Relaxed structures from a DFT study of one Ag atom on free-standing graphene with a six-atom hole (one ring)

They can include metastable forms and reference structures, such as a clean host or a free molecule. Learned potentials proposed many of the starting structures, and made any amorphous part.

A slab (AgC66, net moment 1 μB), relaxed in r2SCAN+rVV10:
67
Lattice="14.7285 0 0 -7.3642 12.7552 0 0 0 14" pbc="T T F"
C 3.647 0.705 6.987
C 6.129 0.701 6.969
C 8.597 0.701 6.969
C 11.079 0.705 6.987
C 4.895 1.411 6.978
C 7.363 1.404 6.967
C 9.831 1.411 6.978
C 2.514 1.477 7.004
C 12.213 1.476 7.004
C 2.452 2.845 7.014
C 4.901 2.826 6.986
C 7.363 2.826 6.974
C 9.825 2.826 6.986
C 12.274 2.845 7.014
C -0.001 2.937 7.033
C 3.687 3.548 7.004
C 6.137 3.532 6.982
C 8.589 3.532 6.982
C 11.039 3.548 7.004
C -1.224 3.56 7.03
C 1.221 3.56 7.03
C 6.137 4.945 6.993
C 8.589 4.945 6.993
C -1.226 4.983 7.031
C 1.223 4.983 7.031
C 3.681 4.966 7.011
C 11.045 4.966 7.011
C 7.363 5.646 6.995
C -2.461 5.682 7.022
C -0.001 5.687 7.032
C 2.458 5.682 7.022
C 4.907 5.664 7.004
C 9.818 5.664 7.004
C -2.462 7.096 7.018
C -0.001 7.108 7.023
C 2.459 7.096 7.018
C 4.906 7.076 7.007
C 7.363 7.065 7.002
C 9.82 7.076 7.007
C -3.69 7.797 7.01
C -1.23 7.81 7.015
C 1.227 7.81 7.016
C 3.687 7.797 7.01
C 6.142 7.769 7.004
C 8.584 7.77 7.004
C -3.695 9.221 7.002
C -1.232 9.222 7
C 1.229 9.223 7
C 3.692 9.22 7.002
C 6.139 9.186 7.003
C 8.587 9.186 7.003
C 7.363 9.828 7.002
C -4.928 9.93 6.999
C -2.473 9.928 6.994
C -0.002 9.925 6.992
C 2.47 9.927 6.994
C 4.925 9.93 7
C -5.002 11.331 6.994
C -2.5 11.338 6.983
C -0.001 11.345 6.977
C 2.497 11.338 6.983
C 4.999 11.33 6.994
Ag 7.362 11.837 6.997
C -3.77 12.026 6.986
C -1.247 12.044 6.974
C 1.244 12.044 6.974
C 3.767 12.026 6.986

A slab (AgC66, net moment 1 μB), relaxed in r2SCAN+rVV10:
67
Lattice="14.7285 0 0 -7.3642 12.7552 0 0 0 14" pbc="T T F"
Ag 13.942 0.453 7.008
C 3.698 0.697 6.995
C 6.151 0.7 6.993
C 8.59 0.706 6.996
C 11.034 0.719 7.001
C 2.544 1.434 7.003
C 4.924 1.414 7
C 7.367 1.414 6.999
C 9.808 1.43 7.001
C 12.202 1.457 7.004
C -0.043 2.754 7.009
C 2.443 2.801 7.011
C 4.907 2.827 7.011
C 7.36 2.837 7.009
C 9.809 2.839 7.006
C 12.258 2.838 7.005
C -1.22 3.518 7.006
C 1.174 3.474 7.011
C 3.679 3.529 7.015
C 6.136 3.544 7.015
C 8.58 3.549 7.01
C 11.029 3.544 7.006
C -1.218 4.94 7.002
C 1.213 4.917 7.01
C 3.68 4.952 7.019
C 6.137 4.959 7.02
C 8.586 4.961 7.013
C 11.047 4.962 7.004
C 0.006 5.646 7.002
C 2.451 5.649 7.013
C -2.449 5.657 6.999
C 4.906 5.67 7.021
C 7.362 5.668 7.017
C 9.823 5.667 7.006
C -2.441 7.071 6.992
C 0.016 7.073 6.995
C 2.468 7.077 7.008
C 4.915 7.09 7.019
C 7.368 7.091 7.015
C 9.832 7.077 7.001
C -3.665 7.779 6.991
C -1.207 7.781 6.988
C 1.239 7.787 6.998
C 3.696 7.806 7.012
C 6.146 7.804 7.017
C 8.601 7.782 7.006
C -3.653 9.198 6.984
C -1.201 9.196 6.982
C 1.246 9.204 6.992
C 3.712 9.244 7.006
C 6.159 9.238 7.012
C 8.609 9.203 6.999
C 7.393 9.833 7.005
C -4.885 9.911 6.988
C -2.431 9.906 6.979
C 0.021 9.908 6.983
C 2.477 9.926 6.997
C 4.942 10 7.008
C -4.813 11.281 6.986
C -2.429 11.318 6.98
C 0.019 11.333 6.984
C 2.476 11.338 6.994
C 4.956 11.414 7.005
C -3.663 12.028 6.985
C -1.206 12.039 6.984
C 1.24 12.046 6.99
C 3.706 12.051 7

A slab (AgC66, net moment 1 μB), relaxed in r2SCAN+rVV10:
67
Lattice="14.7285 0 0 -7.3642 12.7552 0 0 0 14" pbc="T T F"
C 3.67 0.744 0.014
C 6.127 0.733 0.02
C 8.573 0.726 0.027
C 11.039 0.721 0.031
C 7.352 1.44 0.024
C 9.808 1.434 0.03
C 12.289 1.357 0.031
C 2.52 1.492 0.013
C 4.904 1.454 0.017
C 9.809 2.846 0.032
C 12.275 2.772 0.031
C -0.003 2.939 0.023
C 2.448 2.861 0.019
C 4.901 2.866 0.023
C 7.354 2.864 0.029
C -1.237 3.535 0.03
C 11.044 3.528 0.034
C 1.213 3.57 0.023
C 3.68 3.575 0.024
C 6.132 3.576 0.03
C 8.578 3.568 0.034
C -1.25 4.968 0.034
C 1.205 4.99 0.031
C 3.667 4.994 0.033
C 6.126 4.991 0.037
C 8.571 4.985 0.039
C 11.029 4.966 0.038
C -2.482 5.682 0.038
C -0.028 5.682 0.034
C 2.436 5.695 0.034
C 4.891 5.702 0.039
C 7.348 5.699 0.042
C 9.801 5.695 0.041
C -2.49 7.102 0.038
C -0.034 7.105 0.037
C 2.427 7.106 0.039
C 4.884 7.116 0.043
C 7.338 7.127 0.044
C 9.784 7.123 0.042
C -3.716 7.82 0.039
C -1.259 7.813 0.036
C 1.19 7.811 0.038
C 3.65 7.811 0.042
C 6.114 7.832 0.045
C 8.545 7.855 0.042
C -3.718 9.244 0.033
C -1.26 9.228 0.033
C 1.184 9.223 0.036
C 3.633 9.227 0.041
C 6.112 9.254 0.043
C 8.507 9.299 0.038
C -2.49 9.945 0.029
C -0.037 9.935 0.031
C 2.412 9.933 0.037
C 4.861 9.934 0.041
C -4.954 9.971 0.031
C 7.288 10.018 0.039
C -4.852 11.338 0.022
C 2.412 11.342 0.033
C 4.805 11.314 0.037
C -2.472 11.358 0.021
C -0.029 11.359 0.026
C -3.698 12.076 0.017
C -1.246 12.072 0.021
C 1.193 12.066 0.028
C 3.638 12.053 0.033
Ag 6.545 12.319 0.032

A slab (AgC66, net moment 1 μB), relaxed in r2SCAN+rVV10:
67
Lattice="14.7285 0 0 -7.3642 12.7552 0 0 0 14" pbc="T T F"
C 3.647 0.705 6.999
C 6.128 0.701 7.012
C 8.597 0.701 7.02
C 11.079 0.705 7.018
C 4.894 1.411 7.003
C 7.362 1.404 7.015
C 9.831 1.411 7.017
C 2.513 1.476 6.985
C 12.212 1.476 7.005
C 2.452 2.845 6.978
C 4.901 2.826 6.997
C 7.363 2.826 7.011
C 9.824 2.826 7.01
C 12.274 2.845 6.995
C -0.002 2.937 6.973
C 3.686 3.548 6.987
C 6.137 3.532 7.005
C 8.588 3.532 7.011
C 11.039 3.548 7.001
C -1.224 3.56 6.982
C 1.221 3.56 6.973
C 6.136 4.945 7.006
C 8.589 4.945 7.01
C -1.226 4.983 6.986
C 1.223 4.983 6.98
C 3.681 4.966 6.992
C 11.044 4.966 7.001
C 7.363 5.646 7.012
C -2.461 5.682 6.996
C -0.002 5.687 6.985
C 2.458 5.682 6.99
C 4.907 5.664 7.003
C 9.818 5.664 7.008
C -2.462 7.096 7.003
C -0.002 7.108 6.997
C 2.459 7.096 7.001
C 4.906 7.076 7.012
C 7.363 7.065 7.017
C 9.82 7.076 7.013
C -3.691 7.797 7.011
C -1.23 7.81 7.004
C 1.226 7.81 7.004
C 3.687 7.797 7.012
C 6.141 7.769 7.02
C 8.584 7.77 7.019
C -3.695 9.221 7.016
C -1.232 9.222 7.013
C 1.228 9.222 7.015
C 3.692 9.22 7.022
C 6.139 9.186 7.026
C 8.586 9.186 7.023
C 7.362 9.828 7.026
C -4.928 9.93 7.019
C -2.473 9.928 7.015
C -0.002 9.925 7.017
C 2.47 9.927 7.022
C 4.925 9.93 7.026
C -5.002 11.331 7.016
C -2.5 11.338 7.015
C -0.002 11.345 7.02
C 2.497 11.338 7.025
C 4.998 11.33 7.027
Ag 7.363 11.837 7.021
C -3.77 12.026 7.011
C -1.247 12.044 7.016
C 1.244 12.044 7.023
C 3.766 12.025 7.025

A slab (AgC66), relaxed in r2SCAN+rVV10:
67
Lattice="14.7285 0 0 -7.3642 12.7552 0 0 0 14" pbc="T T F"
C 3.694 0.714 7.011
C 6.144 0.71 7.007
C 8.585 0.707 6.997
C 11.033 0.71 6.99
C 2.538 1.449 7.01
C 4.923 1.425 7.009
C 7.362 1.42 7.001
C 9.805 1.422 6.993
C 12.255 1.381 6.989
C -0.01 2.744 6.996
C 2.454 2.821 7.005
C 4.914 2.84 7.005
C 7.364 2.843 6.999
C 9.813 2.835 6.992
C 12.279 2.785 6.99
C -1.205 3.49 6.993
C 1.186 3.491 7
C 3.684 3.543 7.004
C 11.046 3.522 6.991
C 6.139 3.555 7.001
C 8.586 3.551 6.994
C -1.223 4.924 6.995
C 1.214 4.927 6.998
C 11.046 4.948 6.993
C 3.683 4.965 6.999
C 6.138 4.973 6.997
C 8.587 4.969 6.994
C -2.453 5.647 6.995
C -0.006 5.643 6.997
C 2.446 5.655 6.998
C 4.907 5.682 6.996
C 7.36 5.684 6.994
C 9.817 5.673 6.993
C -2.457 7.068 6.998
C -0.003 7.067 6.998
C 2.453 7.078 6.995
C 4.912 7.104 6.993
C 7.36 7.108 6.993
C 9.81 7.097 6.996
C -3.685 7.788 6.999
C -1.229 7.779 7
C 1.22 7.781 6.997
C 3.679 7.801 6.993
C 6.14 7.827 6.992
C 8.577 7.824 6.995
C -3.681 9.209 7.004
C -1.226 9.198 7.003
C 1.221 9.198 6.997
C 3.681 9.228 6.991
C 6.158 9.261 6.991
C 8.55 9.26 6.997
C -4.916 9.934 7.004
C -2.454 9.912 7.007
C -0.005 9.908 7.001
C 2.446 9.916 6.994
C 4.909 9.962 6.989
C 7.35 10.008 6.993
C -4.83 11.308 7.009
C -2.441 11.328 7.01
C -0.001 11.331 7.003
C 2.441 11.328 6.994
C 4.887 11.366 6.989
C -3.675 12.041 7.011
C -1.223 12.043 7.007
C 1.218 12.042 6.998
C 3.665 12.038 6.99
Ag 6.483 12.748 6.99

A slab (C66), relaxed in r2SCAN+rVV10:
66
Lattice="14.7285 0 0 -7.3642 12.7552 0 0 0 14" pbc="T T F"
C 3.681 0.715 0.019
C 6.14 0.709 0.022
C 8.586 0.709 0.022
C 11.045 0.715 0.018
C 4.915 1.424 0.019
C 7.363 1.417 0.022
C 9.811 1.424 0.019
C 2.53 1.464 0.013
C 12.196 1.463 0.013
C 2.458 2.834 0.01
C 4.91 2.837 0.017
C 7.363 2.839 0.02
C 9.816 2.837 0.017
C 12.268 2.834 0.01
C -0.001 2.926 0.004
C -1.225 3.548 0.006
C 1.222 3.548 0.006
C 3.689 3.548 0.013
C 6.14 3.547 0.019
C 8.585 3.547 0.019
C 11.037 3.547 0.013
C -1.227 4.971 0.008
C 1.224 4.971 0.008
C 3.683 4.966 0.013
C 6.139 4.959 0.018
C 8.587 4.959 0.018
C 11.043 4.966 0.013
C -2.459 5.674 0.011
C -0.001 5.674 0.008
C 2.456 5.674 0.011
C 4.907 5.671 0.017
C 7.363 5.664 0.02
C 9.818 5.67 0.017
C -2.457 7.087 0.015
C -0.001 7.094 0.012
C 2.454 7.087 0.015
C 4.905 7.083 0.019
C 7.363 7.084 0.021
C 9.821 7.083 0.019
C -3.682 7.792 0.019
C -1.226 7.798 0.015
C 1.223 7.798 0.015
C 3.679 7.792 0.019
C 6.137 7.787 0.022
C 8.589 7.787 0.022
C -3.675 9.21 0.022
C -1.224 9.211 0.019
C 1.221 9.211 0.019
C 3.672 9.21 0.022
C 6.14 9.21 0.024
C 8.586 9.21 0.024
C 7.363 9.832 0.026
C -4.907 9.924 0.024
C -2.454 9.921 0.021
C -0.001 9.919 0.02
C 2.451 9.921 0.021
C 4.904 9.924 0.024
C -4.834 11.295 0.024
C -2.45 11.334 0.023
C -0.001 11.34 0.022
C 2.447 11.334 0.022
C 4.831 11.294 0.024
C -3.683 12.043 0.022
C -1.224 12.049 0.023
C 1.221 12.049 0.023
C 3.68 12.043 0.022
